Relaxed surfaces of GaZn2Ba6 (I4/mmm)

Miller indices refer to the conventional cell with roughly a = 4.1 Å, c = 45.1 Å. A slab's termination, or an adsorbate's site, needn't be the most stable one. Unless it was free, the lattice is the bulk crystal's, which may come from another functional.

A (001) slab (6 Ba, 1 Ga and 2 Zn atoms), relaxed in r2SCAN+rVV10 with the first 3 atoms held:
9
Lattice="4.1144 0 0 0 4.1144 0 0 0 34.6229" pbc="T T F"
Ba 2.057 2.057 15.432
Zn 0 0 17.323
Ba 2.057 2.057 19.206
Ba 0 0 7.912
Ga 2.057 2.057 9.696
Ba 0 0 11.625
Ba 0 0 22.992
Zn 2.057 2.057 24.956
Ba 0 0 26.775

A (109) slab (36 Ba, 6 Ga and 12 Zn atoms, net moment 1.8 μB), relaxed in r2SCAN+rVV10:
54
Lattice="4.1144 0 0 -2.0572 29.2352 0 0 0 32.5428" pbc="T T F"
Ba 2.057 8.937 7.846
Ba 2.057 28.5 7.866
Ba 0 18.284 8.067
Ba 0 13.505 8.424
Ba 2.057 3.883 8.618
Ba 2.057 23.287 8.635
Zn 0 26.031 8.793
Zn 0 6.575 8.896
Ga 2.057 16.005 9.214
Ga 2.057 13.816 11.156
Ba 2.057 26.127 11.319
Zn 0 3.925 11.399
Ba 2.057 6.692 11.411
Zn 0 23.394 11.413
Ba 2.057 1.08 11.71
Ba 0 10.95 11.682
Ba 0 16.519 11.748
Ba 2.057 20.591 11.809
Ba 0 13.622 14.148
Ba 2.057 3.924 14.268
Ba 2.057 23.449 14.274
Zn 0 1.107 14.501
Ga 2.057 10.876 14.506
Zn 0 20.678 14.644
Ba 0 27.641 15.056
Ba 0 8.225 15.182
Ba 2.057 18.031 15.289
Ba 2.057 1.355 17.254
Ba 0 11.161 17.361
Ba 2.057 20.98 17.487
Zn 2.057 27.943 17.899
Ga 2.057 8.51 18.037
Zn 0 18.279 18.042
Ba 2.057 15.462 18.275
Ba 0 25.173 18.269
Ba 0 5.764 18.395
Ba 0 28.03 20.734
Ba 0 2.867 20.794
Ba 2.057 18.306 20.833
Ba 0 8.436 20.861
Ba 2.057 12.694 21.132
Zn 0 15.461 21.144
Zn 2.057 25.227 21.13
Ba 0 22.494 21.224
Ga 2.057 5.57 21.387
Ga 2.057 3.381 23.329
Zn 0 12.811 23.647
Zn 2.057 22.59 23.749
Ba 2.057 15.503 23.925
Ba 0 25.334 23.908
Ba 0 5.881 24.119
Ba 0 1.102 24.476
Ba 2.057 10.449 24.697
Ba 0 20.121 24.677

A (110) slab (24 Ba, 4 Ga and 8 Zn atoms, net moment 0.8 μB), relaxed in r2SCAN+rVV10:
36
Lattice="5.8186 0 0 -2.9093 22.6253 0 0 0 24.5279" pbc="T T F"
Ba 2.909 1.941 7.872
Ba 0 5.621 7.881
Ba 0 9.515 7.864
Ba 2.909 13.11 7.864
Ba 2.909 17.005 7.881
Ba 0 20.684 7.872
Ga 0 0 8.092
Zn 2.909 7.59 8.118
Zn 0 15.035 8.118
Zn 0 7.573 10.633
Zn 2.909 15.052 10.633
Ga 2.909 0 10.681
Ba 0 1.887 10.898
Ba 2.909 5.684 10.864
Ba 2.909 9.469 10.863
Ba 0 13.156 10.863
Ba 0 16.941 10.864
Ba 2.909 20.738 10.898
Ba 2.909 1.887 13.63
Ba 0 20.738 13.63
Ba 0 5.684 13.664
Ba 0 9.469 13.665
Ba 2.909 13.156 13.665
Ba 2.909 16.941 13.664
Ga 0 0 13.847
Zn 2.909 7.573 13.895
Zn 0 15.052 13.895
Ga 2.909 0 16.436
Zn 0 7.59 16.41
Zn 2.909 15.035 16.41
Ba 2.909 5.621 16.647
Ba 0 17.005 16.647
Ba 0 1.941 16.656
Ba 2.909 9.515 16.664
Ba 0 13.11 16.664
Ba 2.909 20.684 16.656

A (1 0 11) slab (24 Ba, 4 Ga and 8 Zn atoms, net moment 0.4 μB), relaxed in r2SCAN+rVV10 with the first 12 atoms held:
36
Lattice="4.1144 0 0 -2.0572 31.9996 0 0 0 26.7135" pbc="T T F"
Ba 2.057 24.128 11.803
Zn 0 21.341 11.926
Ba 2.057 18.549 12.043
Ba 2.057 1.807 12.755
Zn 2.057 31.015 12.873
Ba 0 28.228 12.995
Ba 0 11.497 13.718
Ga 2.057 8.723 13.854
Ba 0 5.95 13.99
Ba 2.057 21.218 14.712
Zn 0 18.432 14.835
Ba 2.057 15.64 14.952
Ba 0 17.087 7.888
Ba 0 12.173 8.2
Ga 2.057 14.755 8.73
Ba 2.057 26.928 8.842
Ba 2.057 21.503 9.078
Zn 0 24.28 9.287
Ba 2.057 4.551 9.697
Ba 0 31.17 9.989
Zn 0 1.95 10.207
Ga 2.057 11.676 10.884
Ba 0 8.909 11.049
Ba 0 14.484 11.292
Ba 0 25.279 15.594
Ba 0 30.9 15.724
Zn 2.057 28.06 15.85
Ga 2.057 5.776 16.587
Ba 0 8.52 16.735
Ba 0 3.296 17.16
Zn 0 15.484 17.473
Ba 2.057 18.273 17.701
Ba 2.057 12.886 17.957
Zn 2.057 25.082 18.108
Ba 0 27.707 18.539
Ba 0 22.563 18.773

A (219) slab (36 Ba, 6 Ga and 12 Zn atoms, net moment 1.3 μB), relaxed in r2SCAN+rVV10 with the first 18 atoms held:
54
Lattice="9.2 0 0 -2.76 24.0928 0 0 0 24.8858" pbc="T T F"
Ba 8.28 2.359 11.356
Ba 7.36 10.381 11.359
Ba 6.44 18.388 11.368
Ga 1.84 4.426 11.579
Zn 0.92 12.473 11.573
Zn 0 20.473 11.584
Ba 4.6 6.494 11.802
Ba 3.68 14.558 11.79
Ba 2.76 22.565 11.799
Ba 4.6 2.991 13.084
Ba 3.68 11.013 13.087
Ba 2.76 19.021 13.096
Ga 7.36 5.059 13.307
Zn 6.44 13.105 13.301
Zn 5.52 21.105 13.312
Ba 0.92 7.126 13.53
Ba 0 15.19 13.518
Ba -0.92 23.197 13.527
Ba 6.788 1.783 7.64
Ba 5.827 9.795 7.642
Ba 4.851 17.699 7.68
Ba 2.962 5.29 8.304
Ba 2.167 13.305 8.263
Ba 1.246 21.251 8.253
Ga 0.329 3.293 8.541
Zn -0.547 11.315 8.543
Zn -1.512 19.272 8.51
Ba 2.87 1.58 9.687
Ba 1.965 9.628 9.732
Ba 1.01 17.63 9.774
Ga 5.437 3.731 9.911
Ba 7.276 13.982 9.927
Ba 6.368 21.969 9.916
Ba 8.152 5.936 9.982
Zn 4.593 11.777 10
Zn 3.688 19.778 10.003
Ba 1.048 3.549 14.904
Zn 2.752 13.801 14.882
Zn 1.847 21.801 14.885
Ga 3.763 5.754 14.975
Ba 0.072 11.609 14.97
Ba -0.836 19.596 14.958
Ba 5.43 15.948 15.112
Ba 6.33 7.906 15.198
Ba 4.475 23.95 15.154
Ga -0.329 6.192 16.344
Zn -2.213 22.263 16.342
Zn -1.248 14.307 16.375
Ba 6.238 4.195 16.582
Ba 5.194 12.327 16.633
Ba 4.273 20.274 16.623
Ba 2.412 7.703 17.246
Ba 1.589 15.879 17.205
Ba 0.613 23.783 17.244

A (116) slab (24 Ba, 4 Ga and 8 Zn atoms, net moment 0.7 μB), relaxed in r2SCAN+rVV10:
36
Lattice="5.8186 0 0 0 24.2504 0 0 0 25.3104" pbc="T T F"
Ba 0 13.338 7.83
Ba 0 5.345 7.851
Ba 0 21.484 7.858
Zn 2.909 15.027 8.838
Ga 2.909 23.148 8.776
Zn 2.909 7.004 8.857
Ba 0 0.838 9.241
Ba 0 8.939 9.3
Ba 0 16.957 9.262
Ba 2.909 4.206 10.673
Ba 2.909 12.241 10.668
Ba 2.909 20.335 10.71
Zn 0 6.049 11.139
Zn 0 14.08 11.119
Ga 0 22.193 11.15
Ba 2.909 7.726 12.073
Ba 2.909 15.765 12.071
Ba 2.909 23.859 12.071
Ba 0 3.25 13.239
Ba 0 11.289 13.238
Ba 0 19.406 13.24
Zn 2.909 4.935 14.191
Zn 2.909 12.966 14.171
Ga 2.909 21.072 14.161
Ba 0 6.774 14.643
Ba 0 14.809 14.637
Ba 0 22.93 14.6
Ba 2.909 2.058 16.048
Ba 2.909 10.076 16.01
Ba 2.909 18.177 16.07
Zn 0 3.988 16.472
Zn 0 12.011 16.453
Ga 0 20.117 16.535
Ba 2.909 5.677 17.481
Ba 2.909 13.67 17.46
Ba 2.909 21.781 17.452

A (1 0 11) slab (24 Ba, 4 Ga and 8 Zn atoms, net moment 2.1 μB), relaxed in r2SCAN+rVV10 with the first 12 atoms held:
36
Lattice="4.1144 0 0 -2.0572 31.9996 0 0 0 26.7244" pbc="T T F"
Ba 0 2.768 11.772
Ga 0 31.994 11.908
Ba 2.057 29.221 12.043
Ba 2.057 12.489 12.766
Zn 0 9.703 12.889
Ba 2.057 6.911 13.006
Ba 0 22.168 13.718
Zn 2.057 19.377 13.836
Ba 0 16.59 13.958
Ba 2.057 31.858 14.681
Ga 0 29.085 14.817
Ba 2.057 26.312 14.952
Ba 0 27.762 7.897
Ba 0 22.704 8.164
Zn 2.057 25.302 8.635
Ba 0 5.406 8.672
Ba 0 0.161 9.034
Ga 2.057 2.898 9.173
Ba 2.057 15.258 9.754
Ba 2.057 9.828 10.023
Zn 0 12.624 10.227
Zn 2.057 22.34 10.873
Ba 0 19.517 10.987
Ba 0 25.123 11.143
Ba 2.057 3.957 15.581
Ba 2.057 9.563 15.738
Zn 0 6.739 15.851
Zn 2.057 16.456 16.498
Ba 0 19.252 16.701
Ba 0 13.822 16.97
Ga 0 26.182 17.551
Ba 2.057 28.918 17.69
Zn 0 3.778 18.09
Ba 2.057 23.674 18.053
Ba 2.057 6.375 18.56
Ba 2.057 1.318 18.828

A (001) slab (6 Ba, 1 Ga and 2 Zn atoms, net moment 0.3 μB), relaxed in r2SCAN+rVV10:
9
Lattice="4.1144 0 0 0 4.1144 0 0 0 34.6829" pbc="T T F"
Ba 0 0 7.84
Zn 2.057 2.057 9.668
Ba 0 0 11.621
Ba 2.057 2.057 15.469
Ga 0 0 17.341
Ba 2.057 2.057 19.214
Ba 0 0 23.062
Zn 2.057 2.057 25.015
Ba 0 0 26.843

A (112) slab (24 Ba, 4 Ga and 8 Zn atoms, net moment 1.2 μB), relaxed in r2SCAN+rVV10:
36
Lattice="5.8186 0 0 0 22.8116 0 0 0 26.8649" pbc="T T F"
Ba 0 12.702 7.801
Zn 2.909 14.615 8.361
Ba 0 16.566 8.381
Ba 2.909 20.169 8.825
Ba 2.909 1.205 9.329
Ga 0 22.05 9.294
Ba 0 4.848 9.818
Zn 2.909 6.72 10.332
Ba 0 8.728 10.301
Ba 2.909 12.328 10.801
Zn 0 14.208 10.822
Ba 2.909 16.087 11.327
Ba 0 19.832 11.841
Ga 2.909 21.724 11.86
Ba 0 0.749 12.32
Ba 2.909 4.504 12.792
Zn 0 6.416 12.816
Ba 2.909 8.247 13.295
Ba 0 11.967 13.57
Zn 2.909 13.798 14.049
Ba 0 15.71 14.073
Ba 2.909 19.466 14.545
Ba 2.909 0.383 15.024
Ga 0 21.302 15.005
Ba 0 4.127 15.537
Zn 2.909 6.007 16.043
Ba 0 7.887 16.064
Zn 0 13.494 16.533
Ba 2.909 11.486 16.564
Ba 2.909 15.366 17.047
Ba 0 19.009 17.536
Ga 2.909 20.976 17.571
Ba 0 0.046 18.04
Ba 2.909 3.648 18.484
Zn 0 5.6 18.504
Ba 2.909 7.512 19.064

A (113) slab (48 Ba, 8 Ga and 16 Zn atoms, net moment 2.1 μB), relaxed in r2SCAN+rVV10:
72
Lattice="5.8186 0 0 2.9093 46.0846 0 0 0 26.5178" pbc="T T F"
Ba 5.819 5.594 7.818
Ba 2.909 20.991 7.819
Ba 5.819 36.283 7.793
Ga 5.819 22.804 8.444
Zn 2.909 7.45 8.499
Zn 2.909 38.156 8.488
Ba 5.819 9.385 8.638
Ba 2.909 24.751 8.627
Ba 5.819 40.095 8.628
Ba 2.909 12.882 9.303
Ba 5.819 28.3 9.335
Ba 2.909 43.647 9.318
Zn 5.819 14.715 9.921
Ga 5.819 45.479 9.915
Ba 5.819 1.379 9.994
Ba 2.909 16.712 9.992
Zn 2.909 30.131 9.95
Ba 5.819 32.139 10.03
Ba 2.909 5.008 10.802
Ba 5.819 20.352 10.82
Ba 2.909 35.703 10.762
Zn 5.819 6.885 10.923
Zn 5.819 37.58 10.906
Ga 2.909 22.25 10.957
Ba 2.909 8.728 11.543
Ba 2.909 39.416 11.546
Ba 5.819 24.044 11.556
Ba 5.819 12.365 12.263
Ba 2.909 27.787 12.279
Ba 5.819 43.118 12.302
Zn 2.909 14.289 12.378
Zn 5.819 29.692 12.415
Ga 2.909 45.008 12.426
Ba 2.909 0.729 13.032
Ba 5.819 16.075 12.99
Ba 2.909 31.484 13.005
Ba 5.819 4.487 13.527
Ba 2.909 19.834 13.486
Ba 5.819 35.163 13.513
Zn 2.909 6.274 14.14
Ga 5.819 21.64 14.091
Zn 2.909 36.956 14.103
Ba 2.909 23.529 14.216
Ba 5.819 38.861 14.239
Ba 5.819 8.198 14.255
Ba 2.909 11.835 14.974
Ba 5.819 27.231 14.971
Ba 2.909 42.603 14.962
Zn 5.819 13.678 15.594
Zn 2.909 29.067 15.612
Ga 5.819 44.397 15.561
Ba 5.819 0.211 15.698
Ba 2.909 15.555 15.716
Ba 5.819 30.945 15.756
Ba 2.909 3.851 16.526
Ba 5.819 19.184 16.524
Ba 2.909 34.508 16.488
Zn 5.819 5.847 16.596
Ga 2.909 21.169 16.603
Zn 5.819 36.516 16.567
Ba 2.909 7.681 17.215
Ba 5.819 23.001 17.2
Ba 2.909 38.347 17.183
Ba 5.819 11.178 17.88
Ba 2.909 26.553 17.889
Ba 5.819 41.897 17.891
Zn 2.909 13.113 18.019
Zn 5.819 28.492 18.03
Ga 2.909 43.844 18.074
Ba 5.819 14.969 18.7
Ba 2.909 30.365 18.725
Ba 5.819 45.656 18.698

A (1 0 13) slab (24 Ba, 4 Ga and 8 Zn atoms, net moment 0.2 μB), relaxed in r2SCAN+rVV10 with the first 14 atoms held:
36
Lattice="4.1144 0 0 -2.0572 35.0302 0 0 0 25.7486" pbc="T T F"
Ba 0 6.098 10.781
Ba 0 22.832 11.451
Ga 2.057 25.607 11.546
Ba 0 28.382 11.641
Ba 2.057 10.086 12.31
Zn 0 12.873 12.419
Ba 2.057 15.665 12.534
Ba 2.057 32.408 13.215
Zn 2.057 0.17 13.33
Ba 0 2.957 13.439
Ba 0 19.691 14.108
Ga 2.057 22.466 14.203
Ba 0 25.241 14.298
Ba 2.057 6.945 14.967
Ba 0 3.781 7.81
Ba 0 9.119 8.072
Zn 2.057 6.454 8.282
Ba 0 26.105 8.744
Ba 0 31.285 8.683
Ga 2.057 28.777 9.053
Ba 2.057 13.269 9.558
Ba 2.057 18.647 9.696
Zn 0 16.019 10.011
Ba 0 0.493 10.492
Zn 2.057 3.317 10.514
Zn 0 9.726 15.235
Ba 2.057 12.549 15.256
Zn 0 32.054 15.738
Ba 2.057 29.426 16.052
Ba 2.057 34.804 16.191
Ga 2.057 19.296 16.696
Ba 0 21.968 17.004
Ba 0 16.788 17.066
Zn 0 6.589 17.467
Ba 2.057 3.923 17.677
Ba 2.057 9.262 17.939
